Relaxed structures from a DFT study of a free-standing (011) film of 8 cation layers cut from monoclinic (P21/c) HfO2; at +3% biaxial strain, bare

They can include metastable forms, forms that only their symmetry keeps from distorting, and reference structures, such as a clean host or a free molecule. Many lattices were held, and may come from another functional. Learned potentials proposed many of the starting structures, and made any amorphous part.

A bulk crystal (HfO2), relaxed in r2SCAN+rVV10 with the lattice of the film's plane held:
{"group": "P-1", "cell": {"a": 5.161, "b": 5.239, "c": 5.324, "alpha": 99.98, "beta": 92.87, "gamma": 90.54}, "sites": [["Hf", "2i", 0.0384, 0.2785, 0.2069], ["Hf", "2i", 0.4542, 0.2697, 0.708], ["O", "2i", 0.1758, 0.0656, 0.8531], ["O", "2i", 0.2438, 0.546, 0.5247], ["O", "2i", 0.2551, 0.5474, 0.0243], ["O", "2i", 0.324, 0.0641, 0.3497]]}

A film (16 Hf and 32 O atoms), relaxed in r2SCAN+rVV10:
48
Lattice="5.2394 0 0 0.874 7.5474 0 0 0 27.2" pbc="T T F"
O 4.028 7.3 6.999
O 0.602 2.69 7.294
O 1.392 6.198 7.446
Hf 1.631 0.757 7.703
Hf 1.952 4.218 7.681
O 2.944 2.359 7.982
O 3.824 4.744 8.286
Hf 4.903 6.496 8.59
O 5.175 0.786 9.053
Hf 4.577 2.848 9.075
O 0.907 4.337 9.319
O 2.376 0.029 9.416
O 3.241 3.357 10.615
O 5.596 6.383 10.78
Hf 1.024 0.332 10.949
O 0.374 2.39 10.992
Hf 1.558 4.442 11.297
O 2.754 6.03 11.641
O 2.764 0.906 11.973
Hf 3.975 2.485 12.377
O 5.157 4.492 12.649
Hf 4.48 6.579 12.649
O 5.151 0.524 12.816
O 2.321 3.589 13.008
O 3.152 7.009 14.192
O 4.687 2.527 14.384
Hf 0.993 4.019 14.551
O 5.555 6.106 14.551
Hf 0.624 0.566 14.823
O 1.835 2.145 15.227
O 2.72 4.568 15.559
Hf 3.916 6.157 15.903
O 4.225 0.661 16.208
Hf 3.575 2.719 16.25
O 5.116 4.216 16.42
O 2.232 7.242 16.585
O 2.223 3.023 17.784
O 4.566 6.261 17.881
Hf 5.261 0.203 18.125
O 4.664 2.265 18.147
Hf 0.569 4.103 18.611
O 1.649 5.855 18.914
O 1.655 0.693 19.218
Hf 2.968 2.295 19.497
Hf 3.52 6.381 19.519
O 4.081 4.401 19.754
O 3.996 0.361 19.906
O 1.446 3.3 20.201
